Relaxed surfaces of Ni3AlO6 (R3)

Miller indices refer to the conventional cell with roughly a = 4.8 Å, c = 13.0 Å. A slab's termination, or an adsorbate's site, needn't be the most stable one. Unless it was free, the lattice is the bulk crystal's, which may come from another functional.

A (01-12) slab (3 Al, 9 Ni and 18 O atoms, net moment 9 μB), relaxed in r2SCAN with the first 10 atoms held:
30
Lattice="4.8249 0 0 0 5.2028 0 0 0 23.2533" pbc="T T F"
O 4.111 2.503 10.519
O 3.171 5.138 10.592
Ni 2.412 3.335 10.933
Ni 0 0.772 10.957
O 1.48 1.793 11.639
O 0.948 4.484 11.625
Al 2.412 0.344 12.335
Ni 0 2.954 12.34
O 4.059 1.13 12.684
O 3.118 3.781 12.734
O 0.8 2.08 7.113
O 1.725 4.712 7.139
Ni 0.111 0.355 7.472
Ni 2.408 2.933 7.461
O 3.414 1.429 8.046
O 3.952 3.997 8.03
Al 0.036 2.567 8.79
Ni 2.44 5.126 8.805
O 1.66 3.393 9.227
O 0.756 0.833 9.278
O 1.691 0.27 14.019
O 0.749 2.936 14.067
Ni 4.808 1.103 14.488
Ni 2.383 3.784 14.526
O 3.308 2.289 15.309
O 3.828 4.794 15.317
Al 0.069 3.318 15.731
Ni 2.306 0.747 15.859
O 0.717 1.633 16.223
O 1.565 4.233 16.215

A (10-14) slab (4 Al, 12 Ni and 24 O atoms, net moment 13.8 μB), relaxed in r2SCAN with the first 18 atoms held:
40
Lattice="4.8249 0 0 0 7.0957 0 0 0 24.2401" pbc="T T F"
O 4.059 2.321 10.344
O 0.706 5.923 10.3
Ni 0 0.566 10.523
Ni 0 4.086 10.559
Al 2.412 1.893 11.09
Ni 2.412 5.447 11.082
O 3.171 0.118 11.318
O 1.698 3.589 11.344
O 0.948 1.078 12.075
O 3.892 4.63 12.165
O 3.118 2.109 12.888
O 1.647 5.602 12.931
Ni 2.412 0.271 13.146
Ni 2.412 3.847 13.111
Ni 0 1.632 13.67
Al 0 5.174 13.678
O 0.758 3.398 13.905
O 4.111 6.87 13.932
O 3.9 5.06 7.056
O 3.219 2.562 7.703
O 1.681 6.083 7.721
Ni 2.527 4.354 7.879
Ni 2.426 0.711 8.043
Ni 4.805 2.182 8.534
Al 0.085 5.684 8.479
O 4.211 0.345 8.642
O 0.8 3.87 8.569
O 1.457 1.413 9.539
O 3.428 4.919 9.518
O 1.437 0.826 14.714
O 3.39 4.326 14.673
O 0.653 5.381 15.538
Ni 4.782 0.054 15.716
O 4.017 1.783 15.662
Ni 0.084 3.489 15.721
Ni 2.423 4.976 16.189
Al 2.307 1.334 16.256
O 3.166 6.72 16.516
O 1.742 3.081 16.556
O 0.904 0.528 17.164

A (11-20) slab (5 Al, 15 Ni and 30 O atoms, net moment 19 μB), relaxed in r2SCAN with the first 16 atoms held:
50
Lattice="5.2028 0 0 0.7283 7.0583 0 0 0 25.511" pbc="T T F"
O 0.815 5.334 11.041
O 2.173 3.192 11.093
O 3.755 0.696 11.284
O 1.064 0.71 11.815
O 4.74 3.119 12.033
O 3.368 5.284 11.982
Ni 2.606 0.003 12.748
Al 4.819 1.406 12.748
Ni 3.009 3.557 12.748
Ni 5.191 4.94 12.748
O 3.052 1.805 13.453
O 5.138 6.721 13.506
O 1.518 4.225 13.696
O 4.03 4.239 14.227
O 0.402 1.755 14.394
O 2.503 6.648 14.446
O 0.988 0.728 6.981
O 4.766 3.192 7.248
O 3.517 5.302 7.226
Ni 3.088 7.049 7.821
Ni 3.08 3.597 7.902
Al 4.907 1.489 7.994
Ni 5.171 4.926 7.975
O 3.103 1.774 8.406
O 5.155 6.718 8.606
O 1.537 4.259 8.817
O 4.069 4.237 9.499
O 0.436 1.773 9.614
O 2.514 6.653 9.639
Ni 0.057 0.029 10.331
Ni 2.274 1.407 10.292
Al 2.586 4.939 10.334
Ni 0.393 3.551 10.358
Ni 0.042 0.012 15.143
Ni 2.192 1.409 15.141
Ni 5.549 3.532 15.192
Al 2.584 4.935 15.187
O 0.812 5.321 15.844
O 2.148 3.19 15.857
O 3.727 0.703 16.005
O 1.024 0.696 16.738
O 3.347 5.271 16.894
O 4.713 3.106 17.016
Ni 2.601 0.023 17.548
Al 4.667 1.321 17.468
Ni 2.925 3.506 17.581
Ni 5.352 4.968 17.635
O 3.04 1.762 18.267
O 4.992 6.728 18.281
O 1.517 4.155 18.443

A (0001) slab (3 Al, 9 Ni and 18 O atoms, net moment 9 μB), relaxed in r2SCAN with the first 10 atoms held:
30
Lattice="4.8249 0 0 -2.4125 4.1785 0 0 0 26.7308" pbc="T T F"
Ni 0 2.786 11.384
O 3.361 0.03 12.294
O 0.758 1.253 12.294
O 3.118 2.896 12.294
Ni 2.412 1.393 13.195
Al 0 0 13.572
O 1.647 0.126 14.423
O 3.892 1.363 14.423
O 1.698 2.689 14.423
Ni 0 2.786 15.347
Ni 0 0 7.451
O 3.064 0.021 7.926
O 0.898 1.515 7.926
O 3.275 2.643 7.926
Ni 0 2.786 8.877
Al 2.412 1.393 9.017
O -0.786 1.518 10.057
O 1.491 2.739 10.057
O -0.705 4.1 10.057
Ni 0 0 10.955
Ni 2.412 1.393 15.76
O 0.732 1.479 16.674
O -1.498 2.805 16.674
O 0.766 4.073 16.674
Ni 0 0 17.683
Al 0 2.786 17.921
O -0.654 1.338 18.805
O 1.581 2.943 18.805
O -0.927 4.076 18.805
Ni 2.412 1.393 19.246

A (3-1-21) slab (7 Al, 21 Ni and 42 O atoms, net moment 24.4 μB), relaxed in r2SCAN with the first 26 atoms held:
70
Lattice="5.2028 0 0 -1.509 10.8588 0 0 0 24.7735" pbc="T T F"
Ni 0.772 7.981 10.434
O 4.41 0.376 10.47
O 0.402 2.613 10.871
Al 2.581 5.883 10.911
Ni 0.369 4.516 11.223
O -0.719 8.843 11.21
O 1.775 0.513 11.403
O 0.815 6.429 11.511
Ni 2.225 2.447 11.694
O 1.793 8.975 11.725
Ni 0.043 1.099 12.002
O 2.173 4.353 12.038
O 3.368 6.59 12.439
Al 0.344 9.86 12.48
O 3.755 1.961 12.778
Ni 3.335 8.493 12.791
O -0.463 4.49 12.971
O -1.422 10.406 13.079
O 1.064 2.093 13.293
Ni -0.012 6.424 13.262
Ni 3.009 5.076 13.57
O -0.065 8.33 13.606
Al -0.384 2.978 14.048
O 1.13 10.566 14.008
O 1.518 5.938 14.346
Ni 2.606 1.611 14.359
O -0.005 10.088 6.873
Ni 2.157 1.332 7.157
O 2.657 8.911 7.253
O 2.273 3.112 7.352
O 3.604 5.481 7.694
Al 0.943 8.901 7.743
Ni 3.625 10.497 7.714
Ni 3.347 7.296 8.019
O 3.727 0.753 8.116
O -0.419 3.455 8.285
O 0.159 7.337 8.342
Ni 0.021 5.288 8.505
O 0.936 0.956 8.571
Ni 3.068 3.996 8.759
Al 4.796 1.945 9.344
O 1.144 9.542 9.404
O 1.559 4.905 9.52
Ni 2.577 0.567 9.678
O 2.603 7.442 9.829
O 3.049 2.466 9.899
O 4.031 5.02 10.12
Ni 2.945 9.336 10.197
O 3.039 3.527 14.624
O 2.47 8.45 14.587
Ni 2.909 10.37 14.815
O 3.964 6.064 14.954
O 4.368 1.429 15.138
Ni 0.751 8.978 15.132
O 0.341 3.739 15.626
Al 2.524 6.916 15.762
O -0.762 9.843 15.837
Ni 0.328 5.636 15.877
O 1.82 1.732 16.182
O 0.747 7.442 16.212
Ni 2.12 3.615 16.341
O 1.641 10.042 16.619
Ni -0.086 2.086 16.775
O 1.919 5.369 16.761
Al 1.694 0.132 16.851
O 3.265 7.736 17.231
Ni 3.284 9.491 17.447
O 3.603 3.257 17.483
O 0.305 0.389 17.906
O 4.255 4.245 17.996

A (20-25) slab (7 Al, 21 Ni and 42 O atoms, net moment 22.5 μB), relaxed in r2SCAN with the first 30 atoms held:
70
Lattice="4.8249 0 0 -2.4125 11.2133 0 0 0 26.1718" pbc="T T F"
O 1.698 4.506 10.863
O 0.948 1.894 10.994
Ni 2.412 6.374 11.037
Ni 0 8.658 11.004
O -0.766 10.407 11.234
O -1.654 8.039 11.674
Ni 2.412 0.862 11.851
O -0.933 5.33 11.902
Al 2.412 9.819 11.862
O 3.118 2.71 12.024
O 4.111 0.197 12.5
Ni 2.412 4.349 12.642
O 0.948 8.798 12.632
Ni 0 2.065 12.674
O 1.647 6.098 12.872
O 0.758 3.73 13.311
O 1.48 1.021 13.54
Al 0 5.51 13.499
Ni 2.412 7.766 13.488
O -1.707 9.614 13.661
O -0.714 7.101 14.138
Ni 0 0.04 14.279
O 3.361 4.489 14.269
Ni 0 8.969 14.312
O 4.059 1.789 14.509
O 0.758 10.634 14.949
Al 2.412 1.201 15.137
Ni 0 3.457 15.126
O 1.48 7.925 15.177
O 0.706 5.305 15.298
O -0.863 7.099 7.062
O 3.394 4.634 7.188
Ni 2.605 6.203 7.702
Ni -0.042 3.953 7.936
O 1.703 7.861 7.918
O 0.918 5.504 8.293
O 1.305 2.763 8.575
Al 0.143 7.253 8.577
Ni 2.436 9.431 8.626
O 0.778 0.053 8.719
O -0.618 8.896 9.154
Ni 0.009 1.673 9.329
O 3.438 6.273 9.395
Ni -0.042 10.692 9.446
O 3.999 3.41 9.551
O 3.122 1.107 9.891
Al 2.322 2.896 10.144
Ni 0.004 5.173 10.226
O 1.45 9.727 10.246
O 0.735 7.045 10.393
O 1.652 2.755 15.768
O 0.98 0.123 15.925
Ni 2.398 4.659 15.926
Ni 0.066 6.934 16.016
O -0.763 8.67 16.431
O 3.238 6.342 16.646
Ni 0.041 10.346 16.728
O 3.819 3.563 16.764
Al 2.316 8.229 16.756
O 3.055 0.966 16.967
Ni 2.323 2.613 17.544
O 1.664 9.787 17.453
Ni -0.012 0.407 17.55
O 1.213 7.067 17.684
O 1.493 4.286 17.872
O 0.765 1.964 18.272
Ni 2.495 5.828 18.264
Al -0.151 3.575 18.368
O 3.235 2.682 19.093
O -0.989 5.008 19.097

A (10-17) slab (6 Al, 18 Ni and 36 O atoms, net moment 19.9 μB), relaxed in r2SCAN with the first 26 atoms held:
60
Lattice="4.8249 0 0 -2.4125 10.6944 0 0 0 25.0534" pbc="T T F"
O -0.933 10.513 10.424
Ni 0 2.711 10.714
O 3.171 5.929 10.693
O 4.059 0.946 10.932
Ni 2.412 4.158 10.892
O 0.948 7.044 11.196
Ni 2.412 9.981 11.531
O 1.698 2.419 11.596
O -1.707 8.241 11.735
Al 2.412 0.712 11.76
O 3.892 3.628 12.141
Ni 2.412 6.52 12.431
O 0.758 9.739 12.41
O 1.647 4.756 12.649
Ni 0 7.968 12.609
O 0.948 0.159 12.913
Ni 2.412 3.096 13.248
O -0.714 6.228 13.313
O 3.118 1.356 13.452
Al 0 4.521 13.477
O 1.48 7.438 13.858
O 0.758 2.854 14.127
Ni 0 10.33 14.148
Ni 0 1.083 14.326
O -0.766 8.565 14.366
O 3.361 3.968 14.63
O 3.889 2.704 7.099
O 1.66 3.815 7.482
Ni 2.409 5.481 7.713
Ni 2.517 2.222 8.077
O -0.63 5.373 8.103
O 3.23 0.468 8.324
Al 0.052 3.696 8.331
O 1.526 6.73 8.712
O 0.789 1.954 8.858
Ni 0.016 9.511 9.098
Ni -0.008 0.324 9.234
O -0.788 7.831 9.195
O 3.424 3.201 9.531
Ni 0.021 6.2 9.694
O 1.781 9.313 9.812
O 0.745 4.419 10
Al 2.452 7.568 10.04
Ni -0.029 6.924 14.939
O 1.682 10.063 15.056
O 0.66 5.181 15.209
Al 2.395 8.271 15.391
O 1.439 0.614 15.515
Ni 0.056 3.443 15.843
O 3.224 6.645 15.848
Ni 2.415 4.948 15.954
O 4.003 1.805 16.172
O 0.854 7.74 16.326
Ni -0.03 0.151 16.667
O 1.707 3.268 16.763
Al 2.306 1.526 16.872
O -1.78 9.142 16.936
Ni 0.02 9.017 17.355
O 0.775 10.69 17.572
O 0.895 1.004 17.946

A (2-1-16) slab (7 Al, 21 Ni and 42 O atoms, net moment 22 μB), relaxed in r2SCAN with the first 30 atoms held:
70
Lattice="7.0957 0 0 -3.2809 7.6861 0 0 0 26.2567" pbc="T T F"
O 1.078 0.34 11.145
O -1.172 5.71 11.18
O 0.118 3.046 11.308
Al 1.893 3.837 11.349
Ni 5.447 3.839 11.342
Ni 0.566 6.299 11.627
Ni 4.086 6.287 11.661
O 2.321 7.081 11.716
O 3.589 4.424 11.828
O 4.63 2.081 11.863
O 2.109 2.567 12.804
O 1.078 4.884 12.769
O 0.118 7.59 12.932
Ni 1.632 0.697 12.966
Al 5.174 0.694 12.973
Ni 0.271 3.144 13.285
Ni 3.847 3.156 13.252
O -1.494 3.938 13.34
O -0.226 1.281 13.453
O -2.465 6.625 13.488
O 4.358 1.741 14.393
O 2.109 7.11 14.429
O 3.398 4.447 14.557
Al -1.922 5.237 14.598
Ni 1.632 5.24 14.59
Ni 0.032 0.014 14.876
Ni 3.552 0.002 14.91
O 1.787 0.795 14.965
O 0.816 3.482 15.112
O -0.226 5.824 15.077
O 5.119 3.724 7.069
O 2.601 4.212 7.927
O 3.924 1.69 8.209
Ni 2.221 2.418 8.184
Al 5.641 2.498 8.24
Ni 4.41 4.827 8.299
O 0.341 2.936 8.421
O -0.954 5.679 8.428
Ni 0.751 4.828 8.471
O 1.449 0.748 8.616
O 6 1.098 9.438
O 3.941 6.205 9.524
O 4.917 3.464 9.637
Al -1.382 6.96 9.646
Ni 2.218 6.966 9.743
Ni 0.606 1.723 9.972
Ni 4.084 1.732 10.07
O 2.297 2.527 10.156
O 1.386 5.242 10.229
O 0.355 7.554 10.152
O 4.327 6.269 16.019
O -0.414 1.319 16.085
O 5.36 3.977 16.073
Al 1.338 2.123 16.246
Ni 4.881 2.096 16.192
Ni -0.004 4.545 16.538
Ni 3.482 4.547 16.509
O 4.099 0.345 16.63
O 3.012 2.711 16.757
O 1.743 5.302 16.807
O 0.455 3.09 17.64
O 1.517 0.876 17.786
O -0.448 5.826 17.818
Ni -2.149 6.682 17.772
Al 1.295 6.732 17.856
Ni -0.338 1.406 18.036
O 5.07 2.153 18.034
Ni 3.349 1.402 18.098
O 3.07 7.277 18.298
O 3.826 0.071 19.167

A (2-1-16) slab (7 Al, 21 Ni and 42 O atoms, net moment 23 μB), relaxed in r2SCAN with the first 25 atoms held:
70
Lattice="7.0957 0 0 -3.2809 7.6861 0 0 0 25.3157" pbc="T T F"
Ni 3.552 4.545 10.72
Ni 0.032 4.557 10.686
O 1.787 5.338 10.775
O 4.096 0.339 10.922
O 3.055 2.681 10.887
O 0.544 3.141 11.828
O 1.575 0.824 11.863
O -0.416 5.847 11.991
Ni -2.183 6.64 12.025
Al 1.359 6.638 12.032
Ni -0.263 1.402 12.344
Ni 3.313 1.414 12.311
O 5.068 2.196 12.399
O 4.096 4.882 12.547
O 3.055 7.225 12.512
O 1.575 5.368 13.488
O 0.544 7.685 13.452
O 2.864 2.704 13.616
Ni 1.098 3.497 13.649
Al 4.64 3.495 13.657
Ni 3.313 5.957 13.935
Ni -0.263 5.945 13.969
O -2.028 6.739 14.024
O -0.76 4.082 14.136
O 0.282 1.739 14.171
O 3.798 1.266 6.512
O 1.885 2.834 6.988
Ni 1.846 0.873 7.108
O -0.207 1.27 7.397
O -1.613 3.811 7.443
Al 5.196 0.846 7.459
Ni 3.643 3.021 7.49
Ni 0.128 3.148 7.578
O -2.22 6.709 7.616
O 2.134 7.027 8.39
O 3.383 4.48 8.611
Al -1.946 5.201 8.63
O 4.385 1.755 8.795
Ni 1.654 5.221 8.792
Ni -3.149 7.675 8.925
O 1.768 0.862 9.13
O -0.205 5.756 9.157
Ni 0.165 7.649 9.177
O 0.831 3.5 9.312
O 4.399 6.282 10.12
O 5.383 3.945 10.238
O -0.43 1.282 10.294
Al 1.327 2.091 10.431
Ni 4.908 2.09 10.485
O 4.853 2.214 15.082
O 3.81 4.563 15.051
O 2.866 7.264 15.139
Al 0.813 0.372 15.298
Ni 4.346 0.352 15.25
Ni -0.541 2.803 15.588
Ni 3.008 2.829 15.662
O 0.301 6.291 15.683
O 2.484 0.937 15.822
O 1.197 3.576 15.821
O -0.064 1.334 16.691
O -2.3 6.733 16.84
O -0.989 4.127 16.853
Ni 4.317 4.857 16.95
Al 0.768 4.985 16.902
O 4.543 0.4 17.086
Ni -0.47 7.316 17.149
Ni 2.957 7.353 17.089
O 3.62 3.272 17.296
O 2.542 5.562 17.378
O 0.011 5.993 18.224

A (2-1-13) slab (5 Al, 15 Ni and 30 O atoms, net moment 15 μB), relaxed in r2SCAN with the first 14 atoms held:
50
Lattice="5.2028 0 0 2.2373 8.052 0 0 0 24.3724" pbc="T T F"
O 2.324 5.105 10.37
Al 4.09 4.646 11.038
Ni 4.518 7.418 11.219
O 6.249 6.968 11.926
O 4.877 1.636 12.117
Ni 1.497 2.475 12.091
O 5.539 4.112 12.072
O 3.027 3.641 12.318
Ni 1.878 5.261 12.299
O 3.682 6.091 12.272
O 2.324 0.769 12.485
Al 4.09 0.309 13.153
Ni 4.518 3.082 13.334
O 1.046 2.632 14.041
Ni 2.396 7.772 7.36
O 4.189 7.515 7.692
O 3.542 4.649 7.77
O 2.775 2.287 7.885
Ni 4.485 3.069 7.936
O 5.948 4.164 7.991
Ni 4.976 5.791 8.095
O 5.399 1.413 8.173
O 6.648 6.563 8.251
Al 1.971 0.939 8.854
Ni 2.308 3.718 9.024
O 4.003 3.249 9.85
O 3.368 0.377 9.966
O 4.894 5.956 10.043
O 1.487 2.378 10.122
Ni 6.682 6.8 10.051
Ni 4.908 1.552 10.163
O 3.048 7.98 10.19
Ni 3.647 6.153 14.221
Ni 1.903 0.942 14.338
O 1.89 5.305 14.285
O 2.518 7.796 14.328
O 3.689 1.755 14.36
O 5.151 7.324 14.383
O 4.556 4.505 14.524
Al 1.149 3.9 15.435
Ni 6.553 6.687 15.472
O 1.951 1.143 16.249
Ni 3.599 1.944 16.343
O 2.666 3.539 16.393
Ni 4.125 4.639 16.425
O 3.206 6.294 16.359
O 5.804 5.376 16.525
O 5.057 3.054 16.583
Al 3.065 7.999 16.567
O 4.355 0.246 16.766

A (11-23) slab (5 Al, 15 Ni and 30 O atoms, net moment 15 μB), relaxed in r2SCAN with the first 16 atoms held:
50
Lattice="5.2028 0 0 2.2373 8.052 0 0 0 24.3458" pbc="T T F"
O 3.052 5.08 10.207
O 2.173 2.256 10.374
Ni 5.572 2.789 11.012
Ni 5.191 0.003 11.219
O 3.368 0.541 11.864
O 4.74 5.78 12.01
O 4.03 3.317 12.056
Ni 3.009 4.946 12.091
O 0.815 1.365 12.322
Al 2.581 2.174 12.272
O 1.518 3.801 12.276
O 2.173 6.593 12.488
Ni 5.572 7.125 13.126
Ni 5.191 4.34 13.334
O 3.368 4.878 13.979
O 2.503 2.065 14.125
Ni 4.303 7.669 7.313
O 2.513 8.021 7.569
O 0.934 2.741 7.779
O 1.759 5.092 7.876
O 3.783 3.216 7.981
Ni 5.213 4.316 7.952
Al 4.761 1.572 8.13
O 3.074 0.814 8.173
O 4.354 5.983 8.226
Ni 2.546 6.485 8.869
Ni 2.209 3.681 9.002
O 5.648 4.254 9.83
O 6.244 7.019 9.936
Ni 3.011 0.606 9.995
O 4.728 1.45 9.953
Al 4.786 5.889 10.146
O 3.731 7.515 10.138
Ni 0.771 1.234 14.197
O 4.067 7.669 14.228
O 4.499 0.087 14.351
O 6.013 5.7 14.373
Al 2.578 6.508 14.371
O 5.082 2.878 14.508
Ni 3.298 3.468 15.321
Ni 2.972 0.658 15.433
O 1.091 1.196 16.199
O 2.446 6.326 16.169
Al 5.481 2.813 16.299
O 1.711 3.899 16.336
Ni 5.984 5.525 16.272
O 3.751 2.033 16.449
O 4.546 4.377 16.579
O 5.206 7.251 16.695
Ni 3.424 7.546 17.019

A (21-31) slab (7 Al, 21 Ni and 42 O atoms, net moment 22.1 μB), relaxed in r2SCAN with the first 30 atoms held:
70
Lattice="5.2028 0 0 -1.509 10.8588 0 0 0 26.0037" pbc="T T F"
O 4.74 1.592 10.874
Ni 1.097 9.254 10.878
O -0.719 6.278 11.173
Al 3.31 10.621 11.19
O 3.368 3.714 11.305
O 2.901 8.754 11.542
Ni 3.009 1.86 11.668
O 1.793 6.173 11.694
Ni -0.012 3.209 11.975
O 1.543 10.854 11.967
Ni 3.335 5.277 12.447
O 0.266 8.474 12.443
O 1.518 2.301 12.741
Al 0.344 6.644 12.758
O -1.107 10.596 12.873
O -0.065 4.777 13.11
Ni 3.737 8.742 13.236
O 4.03 2.197 13.262
O 3.781 6.877 13.535
Ni 0.716 10.09 13.543
Ni 0.369 1.3 14.015
O 2.503 4.497 14.011
Al 2.581 2.667 14.326
O 2.246 9.183 14.309
O 1.13 6.619 14.441
O 2.173 0.8 14.678
Ni 0.772 4.765 14.804
O -0.445 9.078 14.831
O 0.815 2.9 15.103
Ni 2.954 6.113 15.112
O 1.876 7.312 7.121
O 0.231 9.61 7.749
Ni 3.243 6.569 7.912
Al 0.498 7.816 8.135
O 0.503 0.849 8.183
O -0.189 6.049 8.288
Ni 3.751 9.901 8.511
O 4.034 3.113 8.566
Ni 2.159 0.277 8.813
O 3.836 8.073 8.787
O 2.445 5.433 9.158
Ni 0.287 2.381 9.258
O 2.216 10.314 9.537
Al 2.713 3.701 9.64
O 2.098 1.898 9.788
O 1.162 7.684 9.8
Ni 0.729 5.836 10.019
O 0.819 3.944 10.233
O -0.427 10.166 10.194
Ni 2.979 7.196 10.421
Ni 1.09 8.162 15.577
O 4.731 0.536 15.725
O 4.477 5.198 15.81
Al 3.349 9.562 15.993
O 3.391 2.638 16.073
O 2.888 7.699 16.191
Ni 2.895 0.836 16.427
O 1.775 5.04 16.52
Ni 0.028 2.112 16.686
O 1.558 9.845 16.77
Ni 3.336 4.194 17.159
O 0.223 7.229 17.23
O 1.483 1.345 17.4
Al 0.212 5.398 17.378
O -0.988 9.31 17.65
O -0.199 3.628 17.798
Ni 3.654 7.55 17.886
Ni 0.791 8.779 18.088
O 3.763 5.686 18.241
O 2.191 8.064 18.803
